Relaxed structures from a DFT study of Zn substituting for Si at the (011) twin boundary in C54 TiSi2

They can include metastable forms and reference structures, such as a clean host or a free molecule. Learned potentials proposed many of the starting structures, and made any amorphous part.

A bicrystal and its third vector (Si127Ti64Zn), relaxed in r2SCAN:
192
Lattice="9.5577 5.9227 0.0012 -9.5577 5.9227 -0.0032 0.0056 -0.004 23.9153" pbc="T T T"
Ti -0.639 1.708 -0.001
Ti -4.142 4.67 -0.001
Ti 0.637 4.67 0.001
Ti 5.416 4.67 0.003
Ti -5.417 7.631 -0.003
Ti -0.639 7.632 0
Ti 4.139 7.632 0
Ti 0.637 10.592 0.001
Si -3.002 2.646 1.152
Si 1.779 2.646 1.155
Si -6.558 5.608 1.154
Si -1.779 5.608 1.152
Si 3 5.608 1.154
Si 7.778 5.607 1.156
Si -3.002 8.57 1.154
Si 1.777 8.568 1.154
Si 0.604 0.646 1.993
Si -5.385 3.607 1.991
Si -0.605 3.608 1.992
Si 4.174 3.608 1.994
Si -4.176 6.57 1.993
Si 0.603 6.57 1.994
Si 5.381 6.569 1.993
Si -0.605 9.531 1.994
Ti -1.778 1.57 3.021
Ti -3.002 4.532 3.022
Ti 1.778 4.533 3.027
Ti 6.557 4.534 3.03
Ti -6.558 7.494 3.024
Ti -1.78 7.494 3.025
Ti 2.999 7.494 3.028
Ti 1.776 10.454 3.026
Si 0.591 2.502 3.977
Si -5.37 5.465 3.974
Si -0.591 5.466 3.977
Si 4.189 5.466 3.979
Si -4.19 8.429 3.981
Si 0.585 8.428 3.982
Si 5.367 8.429 3.977
Si -0.588 11.39 3.982
Si -1.788 3.513 5.012
Si 2.99 3.515 5.025
Si -7.772 6.476 5.02
Si -2.994 6.474 5.017
Si 1.786 6.48 5.026
Si 6.568 6.48 5.017
Si -1.786 9.44 5.023
Si 2.987 9.441 5.023
Ti -0.591 1.479 5.972
Ti -4.185 4.436 5.968
Ti 0.598 4.434 5.972
Ti 5.375 4.443 5.982
Ti -5.377 7.396 5.971
Ti -0.6 7.397 5.982
Ti 4.179 7.405 5.973
Ti 0.592 10.359 5.984
Si -2.991 2.403 6.922
Si 1.79 2.395 6.935
Si -1.788 5.342 6.912
Si -6.566 5.356 6.932
Si 2.994 5.358 6.93
Si 7.775 5.374 6.929
Si -2.996 8.322 6.922
Si 1.784 8.32 6.936
Si 0.584 0.445 7.985
Si -5.364 3.411 7.976
Si -0.581 3.41 7.968
Si 4.196 3.406 7.981
Si -4.192 6.37 7.972
Si 0.597 6.366 7.973
Si 5.366 6.387 7.965
Si -0.615 9.339 8.013
Ti -1.779 1.396 8.917
Ti -2.995 4.346 8.926
Ti 1.785 4.339 8.927
Ti 6.54 4.372 8.882
Ti -1.778 7.246 8.864
Ti -6.551 7.304 8.928
Ti 2.998 7.307 8.929
Ti 1.782 10.256 8.927
Si -0.608 11.197 9.937
Si 0.61 2.308 9.965
Si -5.376 5.264 9.962
Si -0.592 5.26 9.963
Si 4.18 5.27 9.953
Si -4.115 8.247 9.98
Si 0.545 8.229 9.979
Si 5.396 8.218 9.967
Si -1.771 3.268 10.804
Si 3.016 3.271 10.802
Si -7.782 6.222 10.792
Si -2.97 6.243 10.805
Si 1.774 6.233 10.803
Si 6.596 6.186 10.794
Zn -1.804 9.164 10.803
Si 3.002 9.186 10.804
Ti -5.408 7.164 11.949
Ti -0.631 1.239 11.958
Ti -4.133 4.203 11.956
Ti 0.643 4.202 11.961
Ti 5.385 4.223 11.981
Ti -0.616 7.112 12.008
Ti 4.148 7.154 11.96
Ti 0.658 10.128 11.97
Si -1.774 3.26 13.114
Si 3.005 3.265 13.114
Si -7.771 6.229 13.108
Si -2.993 6.234 13.116
Si 1.788 6.222 13.119
Si 6.574 6.22 13.108
Si -1.749 9.165 13.136
Si 3.011 9.185 13.113
Si 0.609 2.3 13.957
Si -0.593 5.249 13.968
Si -5.373 5.263 13.951
Si 4.176 5.266 13.963
Si -4.163 8.224 13.952
Si 0.609 8.222 13.967
Si 5.395 8.22 13.952
Si -0.601 11.182 13.953
Ti -1.772 1.375 14.989
Ti -2.991 4.336 14.989
Ti 1.788 4.33 14.998
Ti 6.567 4.336 14.989
Ti -6.551 7.297 14.987
Ti -1.767 7.285 15.005
Ti 3.011 7.301 14.993
Ti 1.79 10.26 14.989
Si 0.596 0.439 15.941
Si -5.355 3.403 15.942
Si -0.581 3.398 15.947
Si 4.198 3.397 15.946
Si -4.183 6.363 15.944
Si 0.604 6.359 15.948
Si 5.379 6.368 15.942
Si -0.578 9.321 15.947
Si -2.982 2.39 16.985
Si 1.796 2.387 16.988
Si -1.777 5.35 16.986
Si -6.557 5.351 16.984
Si 3.002 5.352 16.987
Si 7.781 5.351 16.986
Si -2.984 8.313 16.984
Si 1.797 8.315 16.986
Ti -0.586 1.466 17.94
Ti -4.173 4.431 17.94
Ti 0.607 4.429 17.943
Ti 5.384 4.431 17.943
Ti -5.366 7.39 17.939
Ti -0.586 7.391 17.942
Ti 4.193 7.392 17.94
Ti 0.606 10.353 17.942
Si -1.776 3.508 18.895
Si 3.001 3.508 18.895
Si -7.761 6.47 18.892
Si -2.983 6.47 18.896
Si 1.798 6.47 18.896
Si 6.576 6.47 18.895
Si -1.777 9.432 18.895
Si 3.001 9.432 18.895
Si 0.6 2.496 19.937
Si -5.359 5.458 19.936
Si -0.58 5.458 19.936
Si 4.2 5.459 19.936
Si -4.179 8.421 19.936
Si 0.6 8.42 19.936
Si 5.378 8.42 19.937
Si -0.58 11.381 19.937
Ti -1.768 1.564 20.888
Ti -2.991 4.525 20.888
Ti 1.788 4.525 20.889
Ti 6.567 4.525 20.892
Ti -6.547 7.486 20.886
Ti -1.768 7.487 20.889
Ti 3.011 7.487 20.89
Ti 1.788 10.447 20.89
Si 0.614 0.639 21.924
Si -5.373 3.6 21.921
Si -0.594 3.6 21.922
Si 4.185 3.599 21.923
Si -4.164 6.561 21.923
Si 0.614 6.561 21.923
Si 5.394 6.561 21.923
Si -0.594 9.523 21.923
Si -2.99 2.639 22.76
Si 1.789 2.638 22.762
Si -6.547 5.6 22.761
Si -1.769 5.601 22.76
Si 3.011 5.599 22.761
Si 7.789 5.6 22.765
Si -2.99 8.561 22.762
Si 1.788 8.561 22.762

A bicrystal and its third vector (Si31Ti16Zn), relaxed in r2SCAN:
48
Lattice="4.7789 0 0.0051 0 5.9227 -0.0045 0.0255 -0.018 23.9681" pbc="T T T"
Ti 0.634 4.672 -0.002
Si 1.772 2.649 1.153
Si 2.999 5.61 1.152
Si 0.6 0.65 1.989
Si 4.17 3.61 1.99
Ti 2.996 1.573 3.021
Ti 1.775 4.536 3.022
Si 0.586 2.51 3.98
Si 4.186 5.47 3.978
Si 1.783 0.557 5.018
Si 2.988 3.518 5.018
Ti 4.18 1.484 5.977
Ti 0.593 4.441 5.978
Si 1.785 2.409 6.926
Si 2.997 5.358 6.913
Si 0.589 0.464 7.983
Si 4.187 3.425 8.034
Ti 3.003 1.348 8.868
Ti 1.783 4.367 8.89
Si 4.199 5.272 9.943
Si 0.628 2.315 10.016
Si 1.844 0.278 10.807
Zn 2.999 3.231 10.833
Ti 4.195 1.168 12.032
Ti 0.648 4.223 12.015
Si 1.828 0.298 13.144
Si 3.057 3.221 13.17
Si 0.646 2.282 14
Si 4.206 5.233 14.012
Ti 1.827 4.314 15.033
Ti 3.043 1.344 15.053
Si 0.635 0.418 15.991
Si 4.238 3.37 16
Si 1.832 2.369 17.036
Si 3.039 5.327 17.033
Ti 4.229 1.442 17.993
Ti 0.641 4.407 17.993
Si 1.833 0.523 18.945
Si 3.039 3.485 18.947
Si 0.637 2.474 19.986
Si 4.235 5.436 19.987
Ti 3.047 1.54 20.939
Ti 1.824 4.5 20.94
Si 0.652 0.613 21.975
Si 4.221 3.574 21.975
Si 1.826 2.614 22.812
Si 3.048 5.576 22.811
Ti 4.161 1.694 23.966
